Relaxed structures from a DFT study of OH adsorbed on bare GaN(10-10)

They can include metastable forms and reference structures, such as a clean host or a free molecule. Learned potentials proposed many of the starting structures, and made any amorphous part.

A slab (Ga48HN48O, net moment 1 μB), relaxed in r2SCAN+rVV10 with the first 48 atoms held:
98
Lattice="10.8451 0 0 -4.9375 9.0948 0 0 0 26" pbc="T T F"
N 8.517 0.959 5
N 0.464 2.475 5
N 3.256 3.991 5
N 6.048 5.507 5
N -2.005 7.022 5
N 0.787 8.538 5
Ga 1.319 0.9 5.248
Ga 4.111 2.416 5.248
Ga 6.903 3.932 5.249
Ga -1.15 5.448 5.248
Ga 1.642 6.963 5.248
Ga 4.434 8.479 5.248
Ga 6.825 0.746 5.797
Ga -1.228 2.262 5.797
Ga 1.564 3.777 5.797
Ga 4.356 5.293 5.797
Ga -3.697 6.809 5.797
Ga -0.904 8.325 5.797
N 3.105 0.939 5.881
N 5.897 2.455 5.882
N -2.155 3.97 5.882
N 0.637 5.486 5.881
N 3.429 7.002 5.881
N -4.624 8.518 5.881
N 7.118 0.207 7.729
N -0.935 1.723 7.729
N 1.857 3.238 7.729
N 4.649 4.754 7.729
N -3.404 6.27 7.729
N -0.612 7.786 7.729
Ga -0.011 0.02 7.779
Ga 2.781 1.536 7.779
Ga 5.574 3.052 7.779
Ga -2.48 4.567 7.779
Ga 0.313 6.083 7.779
Ga 3.105 7.599 7.779
N 1.699 0.199 8.649
Ga 8.215 1.515 8.622
N 4.491 1.715 8.649
Ga 0.163 3.03 8.622
N 7.283 3.232 8.65
Ga 2.955 4.546 8.622
N -0.769 4.747 8.649
Ga 5.747 6.062 8.622
N 2.023 6.262 8.649
Ga -2.306 7.577 8.622
N 4.815 7.778 8.649
Ga 0.486 9.093 8.622
Ga 1.395 0.76 10.507
N 8.521 0.965 10.48
Ga 4.186 2.279 10.509
N 0.465 2.473 10.471
Ga 6.974 3.784 10.504
N 3.249 3.99 10.48
Ga -1.074 5.308 10.495
N 6.048 5.502 10.483
Ga 1.728 6.822 10.503
N -2.004 7.021 10.481
Ga 4.508 8.341 10.509
N 0.792 8.535 10.482
Ga 7.125 6.846 11.342
Ga -0.923 8.365 11.341
Ga 6.815 0.781 11.353
N 3.092 0.965 11.397
Ga -1.222 2.287 11.379
N 5.883 2.481 11.405
Ga 1.54 3.786 11.379
N -2.162 3.995 11.39
Ga 4.333 5.321 11.353
N 0.619 5.505 11.39
N 3.415 7.028 11.404
N -4.639 8.543 11.397
N -0.919 1.712 13.229
N 1.857 3.219 13.229
N -3.389 6.244 13.246
N -0.598 7.759 13.246
Ga 10.834 0.004 13.326
N 7.132 0.183 13.252
Ga 2.795 1.527 13.326
Ga 5.586 3.02 13.342
Ga 8.326 4.515 13.271
N 4.661 4.729 13.252
Ga 0.378 6.087 13.271
Ga 3.124 7.571 13.342
Ga 5.347 0.148 13.88
Ga 8.161 1.655 13.885
N -0.729 4.672 13.92
Ga 2.867 4.668 13.885
Ga 5.663 6.207 13.88
Ga -2.393 7.738 13.855
N 1.693 0.211 14.119
N 4.487 1.716 14.13
N 7.284 3.228 14.135
N 2.025 6.26 14.135
N 4.816 7.782 14.13
Ga 0.181 2.997 14.216
O 0.405 2.587 15.947
H 0.867 1.742 16.008

A slab (Ga48HN48O, net moment 1 μB), relaxed in r2SCAN+rVV10 with the first 48 atoms held:
98
Lattice="10.8451 0 0 -4.9375 9.0948 0 0 0 26" pbc="T T F"
N 8.517 0.959 5
N 0.464 2.475 5
N 3.256 3.991 5
N 6.048 5.507 5
N -2.005 7.022 5
N 0.787 8.538 5
Ga 1.319 0.9 5.248
Ga 4.111 2.416 5.248
Ga 6.903 3.932 5.249
Ga -1.15 5.448 5.248
Ga 1.642 6.963 5.248
Ga 4.434 8.479 5.248
Ga 6.825 0.746 5.797
Ga -1.228 2.262 5.797
Ga 1.564 3.777 5.797
Ga 4.356 5.293 5.797
Ga -3.697 6.809 5.797
Ga -0.904 8.325 5.797
N 3.105 0.939 5.881
N 5.897 2.455 5.882
N -2.155 3.97 5.882
N 0.637 5.486 5.881
N 3.429 7.002 5.881
N -4.624 8.518 5.881
N 7.118 0.207 7.729
N -0.935 1.723 7.729
N 1.857 3.238 7.729
N 4.649 4.754 7.729
N -3.404 6.27 7.729
N -0.612 7.786 7.729
Ga -0.011 0.02 7.779
Ga 2.781 1.536 7.779
Ga 5.574 3.052 7.779
Ga -2.48 4.567 7.779
Ga 0.313 6.083 7.779
Ga 3.105 7.599 7.779
N 1.699 0.199 8.649
Ga 8.215 1.515 8.622
N 4.491 1.715 8.649
Ga 0.163 3.03 8.622
N 7.283 3.232 8.65
Ga 2.955 4.546 8.622
N -0.769 4.747 8.649
Ga 5.747 6.062 8.622
N 2.023 6.262 8.649
Ga -2.306 7.577 8.622
N 4.815 7.778 8.649
Ga 0.486 9.093 8.622
Ga 1.395 0.761 10.495
N 8.516 0.954 10.481
Ga 4.197 2.276 10.501
N 0.464 2.474 10.482
Ga 6.976 3.794 10.509
N 3.261 3.989 10.481
Ga -1.074 5.307 10.509
N 6.052 5.513 10.482
Ga 1.718 6.827 10.508
N -2.004 7.02 10.473
Ga 4.505 8.331 10.501
N 0.78 8.538 10.482
Ga 9.59 2.303 11.34
Ga 1.545 3.822 11.34
Ga 6.801 0.774 11.352
N 3.091 0.956 11.386
N 5.881 2.48 11.405
N 8.67 3.997 11.396
Ga 4.346 5.329 11.352
N 0.625 5.517 11.396
Ga -3.688 6.833 11.382
N 3.416 7.029 11.405
Ga -0.929 8.331 11.381
N -4.631 8.54 11.387
N 9.917 1.693 13.239
N 1.877 3.216 13.24
N -3.383 6.261 13.24
N -0.616 7.763 13.239
N 7.128 0.181 13.251
Ga 2.851 1.548 13.263
Ga 5.591 3.023 13.342
Ga 8.368 4.55 13.336
N 4.665 4.731 13.251
Ga 0.326 6.072 13.335
Ga 3.119 7.569 13.341
Ga 5.847 9.063 13.262
Ga 0.08 3.181 13.846
N 1.73 0.141 13.887
Ga 5.335 0.119 13.885
Ga 8.128 1.662 13.877
Ga 2.878 4.7 13.877
Ga 5.693 6.201 13.886
N 4.493 1.711 14.14
N 7.281 3.235 14.132
N -0.768 4.744 14.089
N 2.021 6.267 14.131
N 4.817 7.775 14.14
Ga -2.298 7.562 14.203
O -2.114 7.225 15.962
H -2.475 7.932 16.503

A slab (Ga48HN48O, net moment 1 μB), relaxed in r2SCAN+rVV10 with the first 48 atoms held:
98
Lattice="10.8451 0 0 -4.9375 9.0948 0 0 0 26" pbc="T T F"
N 8.517 0.959 5
N 0.464 2.475 5
N 3.256 3.991 5
N 6.048 5.507 5
N -2.005 7.022 5
N 0.787 8.538 5
Ga 1.319 0.9 5.248
Ga 4.111 2.416 5.248
Ga 6.903 3.932 5.249
Ga -1.15 5.448 5.248
Ga 1.642 6.963 5.248
Ga 4.434 8.479 5.248
Ga 6.825 0.746 5.797
Ga -1.228 2.262 5.797
Ga 1.564 3.777 5.797
Ga 4.356 5.293 5.797
Ga -3.697 6.809 5.797
Ga -0.904 8.325 5.797
N 3.105 0.939 5.881
N 5.897 2.455 5.882
N -2.155 3.97 5.882
N 0.637 5.486 5.881
N 3.429 7.002 5.881
N -4.624 8.518 5.881
N 7.118 0.207 7.729
N -0.935 1.723 7.729
N 1.857 3.238 7.729
N 4.649 4.754 7.729
N -3.404 6.27 7.729
N -0.612 7.786 7.729
Ga -0.011 0.02 7.779
Ga 2.781 1.536 7.779
Ga 5.574 3.052 7.779
Ga -2.48 4.567 7.779
Ga 0.313 6.083 7.779
Ga 3.105 7.599 7.779
N 1.699 0.199 8.649
Ga 8.215 1.515 8.622
N 4.491 1.715 8.649
Ga 0.163 3.03 8.622
N 7.283 3.232 8.65
Ga 2.955 4.546 8.622
N -0.769 4.747 8.649
Ga 5.747 6.062 8.622
N 2.023 6.262 8.649
Ga -2.306 7.577 8.622
N 4.815 7.778 8.649
Ga 0.486 9.093 8.622
Ga 1.395 0.761 10.495
N 8.517 0.954 10.482
Ga 4.197 2.276 10.503
N 0.465 2.474 10.482
Ga 6.977 3.794 10.51
N 3.261 3.988 10.483
Ga -1.074 5.308 10.506
N 6.052 5.512 10.48
Ga 1.718 6.826 10.509
N -2.004 7.02 10.471
Ga 4.506 8.331 10.503
N 0.781 8.538 10.48
Ga 9.594 2.299 11.342
Ga 1.546 3.818 11.342
Ga 6.802 0.774 11.353
N 3.088 0.958 11.39
N 5.883 2.481 11.404
N -2.17 3.997 11.398
Ga 4.346 5.329 11.353
N 0.623 5.513 11.398
Ga -3.69 6.835 11.379
N 3.415 7.028 11.404
Ga -0.929 8.334 11.378
N -4.631 8.543 11.39
N -0.92 1.697 13.247
N 1.872 3.212 13.247
N -3.388 6.26 13.229
N -0.612 7.767 13.228
N 7.13 0.182 13.251
Ga 2.848 1.541 13.272
Ga 5.593 3.023 13.342
Ga 8.366 4.552 13.327
N 4.664 4.731 13.252
Ga 0.326 6.074 13.327
Ga 3.118 7.568 13.342
Ga 5.857 9.062 13.271
N 1.741 0.123 13.916
Ga 5.336 0.12 13.885
Ga 8.132 1.661 13.879
Ga 0.076 3.192 13.855
Ga 2.879 4.696 13.879
Ga 5.692 6.202 13.886
N 4.495 1.712 14.135
N 7.286 3.236 14.13
N -0.776 4.759 14.122
N 2.019 6.264 14.131
N 4.816 7.775 14.135
Ga -2.288 7.544 14.215
O -2.061 7.135 15.947
H -1.604 6.287 16.007
